Relaxed point defects in Pd3In (I4/mmm)

Each is one defect in a periodic cell, named by the atoms that it adds and removes. Nearby atoms may have rearranged, and its site needn't be the most stable one. Unless it was free, the lattice is the bulk crystal's, which may come from another functional.

One Pd vacancy (In12Pd35), relaxed in r2SCAN:
47
Lattice="-6.1829 -6.1829 -3.7636 -6.1829 6.1829 3.7636 -4.1219 4.1219 -7.5271" pbc="T T T"
Pd -10.3 -0.024 -9.449
Pd -8.25 -0.011 -7.534
In -10.303 2.047 -7.544
In -6.175 2.069 -7.526
Pd -8.241 4.12 -7.525
Pd -12.368 2.059 -5.654
Pd -4.117 2.079 -5.684
Pd -14.444 4.117 -5.683
Pd -6.158 4.119 -5.685
Pd -8.248 -2.06 -5.637
Pd -10.309 -0.003 -5.645
Pd -6.184 0.002 -5.642
Pd -8.245 2.058 -5.647
Pd -10.31 4.113 -5.647
Pd -12.37 6.183 -5.642
Pd -8.244 6.185 -5.644
Pd -6.178 -2.059 -3.763
In -4.107 0.014 -3.766
Pd -10.316 2.054 -3.756
Pd -6.172 2.068 -3.772
Pd -2.061 2.061 -3.764
In -12.38 4.108 -3.761
In -8.232 4.118 -3.777
In -4.118 4.116 -3.778
Pd -10.31 6.181 -3.765
Pd -6.172 6.172 -3.776
In -8.254 8.253 -3.768
In -12.37 0.006 -3.749
In -8.256 0.004 -3.75
Pd -8.244 -2.063 -1.884
Pd -4.117 -2.061 -1.885
Pd -6.178 0.009 -1.88
Pd -8.243 2.064 -1.88
Pd -4.119 2.063 -1.873
Pd -10.304 4.12 -1.885
Pd -6.179 4.125 -1.882
Pd -8.239 6.182 -1.89
Pd -10.33 0.002 -1.842
Pd -2.043 0.005 -1.844
Pd -12.37 2.043 -1.843
Pd -8.246 0.002 -0.002
In -10.313 2.053 -0.001
In -6.185 2.075 0.017
In -2.051 2.051 0.004
Pd -8.238 4.133 0.007
Pd -4.133 4.132 0.012
Pd -6.188 4.146 1.922
